Relaxed structures from a DFT study of an O vacancy near the interface of amorphous Al2O3 on amorphous InGa3Zn2O8

They can include metastable forms and reference structures, such as a clean host or a free molecule. Learned potentials proposed many of the starting structures, and made any amorphous part.

A reaction's end (Al52Ga30H2In10O157Zn20), relaxed in r2SCAN:
271
Lattice="11 0 0 0 11 0 0 0 25.3497" pbc="T T T"
Ga 8.35 3.865 0.22
O 7.822 9.37 0.218
O 0.245 9.887 0.255
In 2.496 3.886 0.452
Zn 7.49 0.328 0.744
Zn 3.587 0.653 0.695
O 5.601 7.166 0.77
Ga 9.545 9.088 0.907
Ga 5.504 5.208 1.007
Ga 3.388 7.339 1.015
O 8.916 5.419 1.188
O 3.647 5.466 1.16
In 10.947 6.173 1.236
O 1.47 7.716 1.194
O 5.738 3.168 1.262
O 9.012 2.787 1.576
O 3.297 9.995 1.628
O 0.342 0.934 1.749
O 2.996 2.277 1.711
Zn 10.937 2.82 1.681
Zn 1.413 9.756 1.877
O 8.927 10.545 2.125
O 6.212 0.358 2.231
O 0.785 4.42 2.307
O 9.802 7.775 2.292
Ga 5.982 2.099 2.72
Zn 8.251 6.415 2.755
O 3.879 7.783 2.811
O 5.94 5.475 2.855
Ga 10.23 0.364 3.15
O 7.205 7.984 3.142
Zn 8.705 3.723 3.196
Ga 5.574 7.254 3.37
Ga 3.812 9.789 3.379
Ga 2.816 1.98 3.488
In 7.237 10.004 3.494
O 0.3 9.789 3.551
O 0.897 6.697 3.839
O 2.719 0.238 3.937
O 7.335 2.516 3.864
Ga 10.642 8.04 3.923
Zn 4.76 4.512 3.999
Ga 1.224 4.798 4.046
O 4.609 2.468 4.05
O 10.008 1.844 4.277
O 8.701 5.254 4.29
Zn 2.733 7.115 4.353
O 5.348 9.718 4.378
O 1.767 2.907 4.658
O 3.043 5.195 4.662
O 8.634 10.699 4.91
O 2.897 8.888 5.07
Zn 1.505 10.266 5.064
Ga 8.246 1.557 5.159
O 5.12 7.185 5.206
O 9.983 7.99 5.605
O 5.864 4.214 5.696
O 0.412 4.699 5.763
Ga 5.275 2.438 5.898
Zn 10.667 2.86 5.857
O 6.603 1.123 6.02
Ga 4.574 8.833 5.971
H 2.549 1.107 6.111
In 7.814 4.943 6.184
H 3.085 0.639 6.371
O 8.721 2.852 6.502
In 2.284 3.99 6.54
Zn 4.812 5.835 6.484
Zn 10.7 6.362 6.563
O 0.471 10.27 6.648
In 9.176 9.618 6.683
O 4.569 10.445 6.97
O 7.137 9.182 7.22
O 0.944 2.478 7.44
O 1.338 7.044 7.437
Ga 6.357 10.83 7.354
O 9.178 5.709 7.477
O 3.538 5.08 7.702
O 6.32 5.97 7.711
Ga 0.868 8.739 7.743
Zn 1.46 0.552 7.78
O 4.218 8.062 7.817
O 8.926 0.272 8.1
Ga 4.508 2.038 8.237
In 8.092 2.223 8.512
O 10.142 8.814 8.463
O 6.182 1.185 8.67
Zn 2.893 6.704 8.707
Ga 3.899 9.845 8.672
O 3.238 0.856 8.841
In 6.208 7.851 8.77
O 2.04 9.677 8.77
Ga 5.611 4.836 9.084
Ga 0.425 2.75 9.229
O 7.24 3.998 9.236
Zn 8.868 5.135 9.268
O 9.716 3.236 9.547
O 4.567 3.323 9.597
O 5.516 9.733 9.62
O 0.303 0.891 9.714
O 1.665 3.976 9.821
Ga 9.629 10.96 9.816
Ga 9.53 7.92 9.928
O 4.874 6.305 9.975
O 7.802 7.345 9.989
Zn 2.018 0.142 10.334
O 10.101 6.247 10.395
Zn 6.306 0.301 10.525
O 8.247 1.038 10.572
O 2.106 6.963 10.592
Ga 3.16 3.352 10.775
O 9.836 9.492 10.99
In 0.789 5.401 11.203
O 3.033 9.815 11.25
O 2.5 1.777 11.5
In 9.191 2.626 11.681
Zn 7.891 6.326 11.739
Ga 4.474 6.379 11.781
Ga 2.219 8.321 11.871
O 5.344 1.04 12.047
O 3.58 4.675 12.021
O 0.04 3.546 12.069
O 8.239 4.48 12.149
O 6.119 6.908 12.419
Zn 3.717 0.154 12.505
O 10.322 1.059 12.802
Ga 1.099 1.558 12.76
Ga 9.889 9.135 12.847
O 3.518 7.501 12.958
O 8.543 7.857 12.965
O 0.668 8.358 12.989
O 0.701 5.666 13.3
Ga 6.217 1.869 13.399
O 2.007 0.054 13.463
Ga 6.781 8.254 13.54
O 8.062 2.118 13.62
O 6.016 3.682 13.662
Zn 4.129 4.125 13.758
Al 7.855 4.104 13.83
O 6.597 10.048 13.773
Al 0.193 4.079 13.853
O 1.404 2.787 14.034
Al 0.748 7.093 14.275
O 9.741 10.037 14.443
Ga 9.476 0.953 14.573
O 9.565 4.037 14.59
O 7.528 5.621 14.788
Al 3.785 7.524 14.802
O 4.235 5.719 14.989
O 5.549 1.371 15.11
O 5.8 7.629 15.086
O 3.428 9.323 15.081
Al 2.057 10.488 15.112
O 2.139 6.844 15.272
O 10.378 7.301 15.331
Al 6.513 10.853 15.311
O 3.343 3.446 15.507
Al 5.907 5.804 15.614
Al 8.817 6.506 15.718
Al 1.536 2.522 15.808
O 0.874 4.314 15.844
Al 2.575 5.155 15.845
O 8.103 0.384 15.91
O 10.589 1.919 15.875
O 2.355 0.961 16.029
Al 9.998 9.014 15.956
O 0.739 9.67 16.021
O 8.311 8.226 16.082
Al 4.846 2.709 16.159
Al 9.87 3.578 16.373
O 5.873 4.14 16.469
O 5.794 9.817 16.517
Al 6.643 8.225 16.738
Al 4.127 9.373 16.73
O 9.061 5.199 16.927
O 8.172 2.888 16.952
O 4.127 7.661 17.015
O 6.747 6.385 17.175
Al 7.388 4.44 17.36
Al 8.059 1.225 17.474
O 2.668 5.316 17.594
O 2.982 10.213 17.649
O 4.41 1.962 17.656
O 1.652 2.586 17.754
Al 1.23 9.643 17.755
Al 2.785 1.042 17.906
Al 2.954 6.989 18.144
O 10.278 9.139 18.081
O 10.43 3.488 18.183
O 1.495 7.977 18.224
O 6.634 0.634 18.333
Al 1.297 4.352 18.341
O 9.463 0.833 18.479
Al 0.028 1.818 18.521
O 6.945 8.554 18.465
O 1.003 0.231 18.568
O 0.225 5.748 18.585
Al 9.565 5.076 18.945
Al 7.344 6.847 18.933
Al 10.851 7.455 18.945
O 7.607 4.797 19.082
O 9.094 6.885 19.075
Al 5.234 1.578 19.211
Al 9.547 10.26 19.337
Al 6.473 10.079 19.381
O 3.494 0.96 19.664
O 4.822 9.365 19.658
O 3.549 6.805 19.776
O 6.052 2.929 20.137
O 1.979 4.252 20.067
O 6.052 6.453 20.091
O 0.571 1.91 20.238
O 8.054 10.094 20.23
Al 1.084 0.162 20.471
Al 6.232 4.715 20.535
O 5.801 0.478 20.625
Al 4.996 7.842 20.644
O 2.208 9.758 20.593
O 9.874 4.707 20.667
O 0.279 7.514 20.668
Al 3.885 10.5 20.676
Al 3.028 5.505 20.826
O 10.54 10.326 20.76
Al 1.393 3.041 21.247
O 4.452 4.611 21.404
Al 6.643 1.834 21.497
Al 0.122 5.844 21.53
Al 1.818 8.162 21.534
O 6.337 8.587 21.625
O 1.877 6.252 21.928
O 3.677 8.185 21.892
Al 7.691 9.579 21.895
O 8.325 2.345 21.984
O 7.265 4.882 22.045
Al 8.958 4.223 22.146
O 1.092 0.412 22.272
O 2.767 2.453 22.259
O 0.487 3.98 22.397
O 4.004 10.935 22.491
Al 10.709 10.179 22.584
Al 4.204 3.403 22.683
O 9.843 6.04 22.75
O 9.178 9.056 22.716
O 7.177 0.095 22.867
O 5.694 2.468 22.863
O 0.898 8.832 23.033
Al 2.565 0.825 23.051
Al 8.505 1.353 23.474
Al 6.637 5.742 23.476
O 5.065 6.369 23.464
Al 9.296 7.469 23.545
Al 4.266 7.886 23.498
Al 5.452 10.786 23.548
O 10.017 0.48 23.866
O 9.315 3.774 23.943
Al 0.083 3.954 24.075
O 7.637 7.092 24.066
O 5.427 9.122 24.164
O 4.079 3.474 24.448
O 2.926 7.983 24.636
O 2.148 0.545 24.705
Al 5.737 2.598 24.803
Al 1.104 8.376 24.78
O 5.171 0.854 24.924
O 7.564 1.919 24.883
O 6.664 4.548 24.858
O 0.948 5.157 25.007
O 10.315 7.688 24.981
O 0.565 2.581 25.08
Al 6.621 8.174 25.087
Al 0.427 0.737 25.214

A reaction's end (Al52Ga30H2In10O157Zn20), relaxed in r2SCAN:
271
Lattice="11 0 0 0 11 0 0 0 25.3497" pbc="T T T"
Ga 8.34 3.896 0.246
O 7.877 9.365 0.214
O 0.283 9.892 0.282
In 2.517 3.905 0.416
Zn 7.588 0.312 0.688
Zn 3.581 0.673 0.661
O 5.611 7.199 0.744
Ga 9.589 9.064 0.927
Ga 5.543 5.235 0.959
Ga 3.437 7.347 1.009
O 5.84 3.199 1.152
O 8.952 5.439 1.183
O 3.684 5.47 1.152
O 1.512 7.716 1.196
In 10.982 6.175 1.268
O 2.894 2.268 1.628
O 0.322 0.978 1.743
O 8.911 2.799 1.66
Zn 10.887 2.86 1.7
O 3.32 10.075 1.694
Zn 1.461 9.705 1.89
O 6.282 0.328 2.138
O 8.984 10.53 2.134
O 9.86 7.773 2.333
O 0.763 4.44 2.368
Ga 6.034 2.074 2.54
O 6.01 5.506 2.807
Zn 8.283 6.361 2.799
O 3.929 7.822 2.793
Ga 10.296 0.345 3.149
O 7.266 7.991 3.113
Zn 8.633 3.601 3.341
Ga 5.624 7.285 3.318
Ga 2.872 2.058 3.436
Ga 3.865 9.878 3.433
In 7.302 10.011 3.462
O 4.649 2.68 3.638
O 0.396 9.816 3.59
O 0.97 6.727 3.863
O 2.82 0.355 4.034
O 7.186 2.264 4.048
Zn 4.8 4.592 3.973
Ga 10.714 8.07 3.957
Ga 1.303 4.834 4.092
O 10.032 1.846 4.258
O 8.61 5.167 4.343
Zn 2.796 7.177 4.356
O 5.433 9.816 4.397
O 1.849 2.967 4.654
O 3.125 5.263 4.74
O 8.709 10.633 4.927
O 2.986 8.956 5.049
Zn 1.616 10.376 5.119
O 5.187 7.237 5.165
Ga 8.426 1.466 5.289
Ga 5.647 2.26 5.395
O 10.034 7.98 5.627
H 4.467 1.348 5.708
O 5.84 4.104 5.728
Zn 10.771 2.909 5.838
O 0.526 4.722 5.824
Ga 4.664 8.877 5.978
In 7.767 4.92 6.289
O 6.942 1.208 6.434
Zn 4.789 5.875 6.408
O 8.888 2.892 6.491
In 2.4 3.942 6.601
Zn 10.722 6.336 6.612
In 9.116 9.531 6.721
O 0.569 10.285 6.68
O 4.575 10.443 7.027
H 3.904 2.676 7.221
O 7.085 9.145 7.226
O 1.384 7.025 7.422
O 0.982 2.454 7.457
O 9.174 5.742 7.507
Ga 6.331 10.801 7.511
O 6.294 6.009 7.644
Ga 0.888 8.715 7.737
Zn 1.479 0.558 7.805
O 3.655 5.102 7.777
O 4.222 8.043 7.799
O 8.887 0.191 8.16
In 8.017 2.166 8.408
O 10.15 8.734 8.423
Ga 4.42 1.969 8.545
Zn 2.896 6.729 8.728
Ga 3.867 9.783 8.691
O 6.069 1.175 8.812
In 6.19 7.812 8.786
O 3.15 0.725 8.906
O 2.027 9.528 8.888
O 7.141 3.976 8.979
Ga 5.46 4.825 8.955
Ga 0.372 2.735 9.226
Zn 8.811 5.077 9.261
O 9.638 3.181 9.527
O 5.516 9.705 9.625
O 0.268 0.876 9.734
O 4.542 3.329 9.781
O 1.617 3.961 9.826
Ga 9.526 7.885 9.905
Ga 9.591 10.962 9.873
O 4.876 6.298 9.979
O 7.791 7.34 9.995
Zn 1.924 0.041 10.383
O 10.058 6.204 10.392
Zn 6.295 0.236 10.622
O 8.197 0.998 10.619
O 2.098 6.94 10.614
Ga 3.071 3.37 10.867
O 9.842 9.456 10.981
In 0.755 5.402 11.207
O 3.025 9.801 11.31
O 2.45 1.755 11.515
In 9.149 2.608 11.675
Zn 7.87 6.322 11.732
Ga 4.459 6.37 11.782
Ga 2.21 8.297 11.893
O 5.302 1.027 12.09
O 10.998 3.538 12.065
O 8.188 4.461 12.126
O 3.499 4.71 12.077
O 6.103 6.901 12.423
Zn 3.669 0.164 12.543
O 10.284 1.05 12.799
Ga 1.057 1.548 12.772
Ga 9.875 9.113 12.845
O 3.513 7.489 12.975
O 8.527 7.841 12.972
O 0.652 8.343 12.997
O 0.665 5.66 13.304
Ga 6.188 1.876 13.415
O 1.954 0.048 13.483
Ga 6.765 8.244 13.543
O 8.033 2.122 13.626
O 5.988 3.687 13.672
Al 0.161 4.072 13.844
Zn 4.109 4.136 13.779
Al 7.831 4.103 13.823
O 6.591 10.041 13.773
O 1.379 2.79 14.032
Al 0.728 7.082 14.283
O 9.728 10.029 14.437
Ga 9.454 0.945 14.573
O 9.541 4.037 14.585
O 7.51 5.619 14.788
Al 3.77 7.521 14.814
O 4.219 5.719 15.014
O 5.535 1.369 15.126
O 5.786 7.627 15.091
O 3.407 9.324 15.086
Al 2.033 10.484 15.127
O 2.12 6.838 15.277
O 10.362 7.297 15.338
Al 6.5 10.85 15.31
O 3.321 3.443 15.517
Al 5.893 5.803 15.622
Al 8.799 6.505 15.717
Al 1.517 2.522 15.809
O 8.092 0.378 15.909
O 10.572 1.918 15.87
O 0.852 4.311 15.857
Al 2.556 5.153 15.854
O 2.339 0.962 16.035
Al 9.981 9.011 15.952
O 0.717 9.669 16.032
O 8.296 8.227 16.082
Al 4.83 2.711 16.168
Al 9.861 3.581 16.371
O 5.86 4.139 16.479
O 5.779 9.817 16.516
Al 6.628 8.227 16.736
Al 4.112 9.377 16.732
O 8.162 2.887 16.949
O 9.049 5.2 16.925
O 4.113 7.664 17.016
O 6.739 6.387 17.176
Al 7.381 4.438 17.359
Al 8.05 1.225 17.47
O 2.657 5.316 17.603
O 4.393 1.963 17.664
O 2.966 10.214 17.652
O 1.637 2.588 17.759
Al 1.214 9.642 17.763
Al 2.77 1.043 17.909
Al 2.943 6.99 18.145
O 10.271 9.139 18.093
O 10.415 3.491 18.186
O 1.485 7.976 18.226
O 6.624 0.634 18.326
Al 1.282 4.353 18.342
O 9.452 0.836 18.478
Al 0.015 1.824 18.523
O 6.939 8.559 18.461
O 0.99 0.235 18.569
O 0.214 5.752 18.582
Al 9.557 5.079 18.948
Al 7.34 6.855 18.928
Al 10.843 7.457 18.948
O 7.606 4.797 19.081
O 9.087 6.888 19.081
Al 5.225 1.575 19.21
Al 9.544 10.265 19.337
Al 6.469 10.082 19.38
O 3.484 0.957 19.669
O 4.817 9.368 19.652
O 3.542 6.814 19.777
O 6.057 2.93 20.122
O 1.965 4.26 20.071
O 6.048 6.457 20.082
O 0.561 1.917 20.239
O 8.052 10.095 20.226
Al 1.08 0.169 20.465
Al 6.238 4.718 20.518
O 5.806 0.482 20.62
Al 4.995 7.846 20.638
O 2.194 9.755 20.583
O 9.879 4.716 20.671
O 0.28 7.514 20.671
Al 3.87 10.489 20.671
Al 3.026 5.508 20.82
O 10.535 10.335 20.761
Al 1.383 3.046 21.251
O 4.457 4.617 21.381
Al 6.665 1.835 21.473
Al 0.128 5.847 21.531
Al 1.819 8.164 21.53
O 6.34 8.591 21.616
O 1.884 6.257 21.932
O 3.678 8.208 21.886
Al 7.7 9.576 21.89
O 8.345 2.355 21.968
O 7.276 4.896 22.022
Al 8.964 4.231 22.149
O 1.097 0.418 22.261
O 2.769 2.463 22.251
O 0.482 3.98 22.409
O 4.002 10.94 22.478
Al 10.72 10.185 22.583
Al 4.213 3.41 22.655
O 9.192 9.062 22.712
O 7.193 0.104 22.849
O 5.711 2.479 22.831
O 9.862 6.047 22.762
Al 2.567 0.834 23.038
O 0.908 8.838 23.037
Al 6.657 5.784 23.436
O 5.081 6.401 23.435
Al 8.532 1.358 23.45
Al 4.287 7.919 23.488
Al 5.461 10.809 23.523
Al 9.324 7.483 23.552
O 10.03 0.473 23.868
O 9.303 3.793 23.956
O 7.655 7.126 24.042
Al 0.069 3.975 24.086
O 5.455 9.152 24.153
O 4.107 3.506 24.415
O 2.958 8.019 24.641
O 2.138 0.562 24.687
Al 5.765 2.606 24.739
O 6.702 4.609 24.816
Al 1.131 8.387 24.784
O 5.158 0.884 24.885
O 7.594 1.915 24.856
O 0.963 5.166 25.017
O 10.344 7.695 24.993
O 0.512 2.599 25.097
Al 6.649 8.201 25.073
Al 0.432 0.755 25.231

A reaction's end (Al52Ga30In10O157Zn20), relaxed in r2SCAN:
269
Lattice="11 0 0 0 11 0 0 0 25.3497" pbc="T T T"
Ga 8.359 3.891 0.223
O 7.832 9.378 0.229
O 0.257 9.894 0.268
In 2.497 3.889 0.454
Zn 3.591 0.684 0.703
Zn 7.505 0.338 0.75
O 5.604 7.168 0.759
Ga 9.553 9.097 0.917
Ga 5.517 5.208 1.008
Ga 3.41 7.325 1.009
O 8.922 5.446 1.186
O 3.658 5.46 1.162
In 10.954 6.188 1.245
O 1.488 7.723 1.195
O 5.742 3.175 1.255
O 9.013 2.808 1.574
O 2.978 2.288 1.729
Zn 10.939 2.837 1.684
O 3.257 10.111 1.746
O 0.347 0.955 1.76
Zn 1.407 9.713 1.893
O 8.947 10.555 2.136
O 6.227 0.365 2.236
O 0.776 4.441 2.31
O 9.828 7.801 2.31
Ga 5.994 2.111 2.712
O 5.957 5.492 2.85
Zn 8.267 6.42 2.772
O 3.895 7.811 2.786
O 7.221 7.993 3.123
Ga 10.249 0.378 3.163
Zn 8.717 3.721 3.21
Ga 5.584 7.279 3.355
Ga 2.818 2.002 3.51
Ga 3.816 9.845 3.459
In 7.256 10.009 3.493
O 0.345 9.827 3.594
O 0.902 6.715 3.838
O 7.339 2.522 3.866
Ga 10.668 8.072 3.943
O 4.618 2.508 4.017
Zn 4.774 4.542 4
Ga 1.219 4.815 4.05
O 2.85 0.33 4.179
O 9.998 1.858 4.28
O 8.701 5.254 4.302
Zn 2.751 7.12 4.311
O 5.384 9.692 4.391
O 1.744 2.936 4.643
O 3.046 5.205 4.653
O 8.64 10.704 4.923
O 2.909 8.885 5.052
Zn 1.558 10.319 5.123
Ga 8.237 1.558 5.166
O 5.127 7.169 5.191
O 9.998 8.011 5.621
O 5.847 4.196 5.71
O 0.408 4.712 5.77
Ga 5.24 2.415 5.855
Zn 10.653 2.878 5.855
O 6.577 1.111 5.997
Ga 4.584 8.811 5.972
In 7.794 4.936 6.19
O 8.704 2.848 6.509
In 2.287 3.971 6.524
Zn 4.796 5.834 6.481
Zn 10.688 6.361 6.575
In 9.147 9.611 6.694
O 0.506 10.283 6.682
O 4.535 10.428 6.959
O 7.11 9.173 7.215
Ga 6.318 10.821 7.331
O 0.939 2.47 7.419
O 9.159 5.713 7.477
O 1.321 7.04 7.452
O 3.526 5.071 7.696
O 6.309 5.956 7.708
Zn 1.47 0.571 7.754
O 4.216 8.029 7.799
Ga 0.86 8.736 7.767
O 8.904 0.266 8.093
Ga 4.454 2.014 8.182
In 8.062 2.212 8.514
O 10.127 8.824 8.469
O 6.137 1.179 8.644
Ga 3.881 9.807 8.644
Zn 2.874 6.686 8.708
O 3.166 0.845 8.774
In 6.194 7.834 8.773
O 2.044 9.604 8.835
Ga 5.587 4.812 9.069
Ga 0.412 2.734 9.216
O 7.222 3.988 9.246
Zn 8.854 5.124 9.266
O 9.704 3.224 9.537
O 4.535 3.293 9.556
O 5.485 9.72 9.613
O 0.289 0.876 9.699
O 1.648 3.963 9.812
Ga 9.614 10.952 9.807
Ga 9.518 7.916 9.931
O 4.865 6.285 9.969
O 7.79 7.341 9.99
Zn 1.998 0.105 10.322
O 10.094 6.242 10.385
Zn 6.272 0.299 10.506
O 8.223 1.032 10.558
O 2.112 6.941 10.602
Ga 3.147 3.335 10.759
O 9.822 9.489 10.99
In 0.777 5.389 11.197
O 3.025 9.813 11.278
O 2.485 1.757 11.478
In 9.179 2.617 11.673
Zn 7.875 6.318 11.737
Ga 4.459 6.366 11.774
Ga 2.215 8.31 11.873
O 5.332 1.041 12.042
O 3.582 4.651 12.009
O 0.03 3.535 12.065
O 8.235 4.475 12.147
O 6.104 6.904 12.412
Zn 3.704 0.16 12.512
O 10.312 1.053 12.794
Ga 1.089 1.556 12.75
Ga 9.88 9.127 12.845
O 3.509 7.483 12.96
O 8.532 7.851 12.962
O 0.659 8.349 12.985
O 0.695 5.657 13.296
Ga 6.211 1.864 13.394
O 1.993 0.059 13.469
Ga 6.769 8.249 13.533
O 8.056 2.113 13.615
O 6.012 3.677 13.663
Al 0.186 4.071 13.849
Zn 4.123 4.119 13.754
Al 7.851 4.099 13.828
O 6.591 10.044 13.77
O 1.401 2.783 14.027
Al 0.743 7.084 14.271
O 9.737 10.033 14.44
Ga 9.472 0.949 14.568
O 9.56 4.03 14.588
O 7.525 5.616 14.786
Al 3.779 7.517 14.801
O 4.231 5.713 14.989
O 5.545 1.367 15.107
O 5.796 7.624 15.084
O 3.419 9.318 15.079
Al 2.05 10.486 15.113
O 2.132 6.837 15.271
O 10.373 7.296 15.327
Al 6.51 10.85 15.308
O 3.339 3.441 15.506
Al 5.903 5.799 15.612
Al 8.813 6.503 15.716
Al 1.534 2.517 15.804
O 0.87 4.308 15.842
Al 2.571 5.15 15.844
O 8.101 0.381 15.908
O 10.586 1.914 15.87
O 2.353 0.957 16.032
Al 9.995 9.009 15.951
O 0.732 9.669 16.025
O 8.309 8.223 16.082
Al 4.843 2.706 16.158
Al 9.87 3.575 16.372
O 5.871 4.136 16.469
O 5.79 9.814 16.514
Al 6.639 8.222 16.735
Al 4.122 9.37 16.726
O 9.06 5.197 16.926
O 8.172 2.885 16.952
O 4.124 7.657 17.013
O 6.746 6.383 17.173
Al 7.388 4.437 17.358
Al 8.06 1.222 17.472
O 2.666 5.313 17.594
O 4.411 1.959 17.657
O 2.981 10.209 17.651
O 1.65 2.584 17.755
Al 1.228 9.641 17.758
Al 2.785 1.039 17.907
Al 2.954 6.986 18.144
O 10.28 9.137 18.09
O 10.429 3.486 18.184
O 1.495 7.974 18.226
O 6.635 0.632 18.333
Al 1.297 4.349 18.343
O 9.463 0.831 18.48
Al 0.029 1.817 18.524
O 6.943 8.552 18.462
O 1.003 0.229 18.573
O 0.225 5.746 18.589
Al 9.564 5.074 18.947
Al 7.344 6.846 18.931
Al 10.851 7.454 18.947
O 7.608 4.795 19.081
O 9.094 6.883 19.076
Al 5.235 1.577 19.212
Al 9.549 10.259 19.341
Al 6.474 10.078 19.379
O 3.496 0.959 19.666
O 4.825 9.365 19.662
O 3.551 6.805 19.776
O 6.055 2.928 20.14
O 1.982 4.251 20.069
O 6.054 6.453 20.091
O 0.573 1.911 20.241
O 8.054 10.089 20.232
Al 1.087 0.163 20.475
Al 6.235 4.715 20.536
O 5.804 0.478 20.627
Al 4.999 7.841 20.646
O 2.209 9.759 20.596
O 9.875 4.709 20.671
O 0.28 7.517 20.67
Al 3.888 10.499 20.679
Al 3.03 5.505 20.827
O 10.54 10.332 20.766
Al 1.396 3.042 21.25
O 4.455 4.612 21.405
Al 6.648 1.833 21.499
Al 0.124 5.846 21.532
Al 1.821 8.163 21.535
O 6.34 8.582 21.633
O 1.88 6.255 21.929
O 3.679 8.189 21.894
Al 7.693 9.578 21.898
O 8.33 2.348 21.989
O 7.268 4.885 22.047
Al 8.96 4.224 22.149
O 1.097 0.414 22.277
O 2.77 2.454 22.263
O 0.493 3.985 22.399
O 4.008 10.937 22.495
Al 10.713 10.184 22.589
Al 4.207 3.404 22.685
O 9.182 9.062 22.722
O 9.851 6.046 22.756
O 7.181 0.099 22.867
O 5.697 2.468 22.865
O 0.903 8.836 23.037
Al 2.569 0.827 23.056
Al 8.511 1.355 23.478
Al 6.641 5.752 23.474
O 5.068 6.376 23.459
Al 4.278 7.897 23.498
Al 9.305 7.475 23.551
Al 5.456 10.795 23.552
O 10.024 0.483 23.876
O 9.322 3.781 23.947
Al 0.089 3.964 24.077
O 7.644 7.1 24.067
O 5.438 9.132 24.169
O 4.083 3.475 24.45
O 2.944 8.007 24.646
O 2.156 0.546 24.712
Al 5.745 2.602 24.802
Al 1.114 8.385 24.783
O 5.172 0.86 24.93
O 7.569 1.92 24.884
O 6.673 4.557 24.856
O 0.954 5.168 25.011
O 10.323 7.699 24.988
O 0.576 2.591 25.082
Al 6.632 8.182 25.091
Al 0.438 0.744 25.229
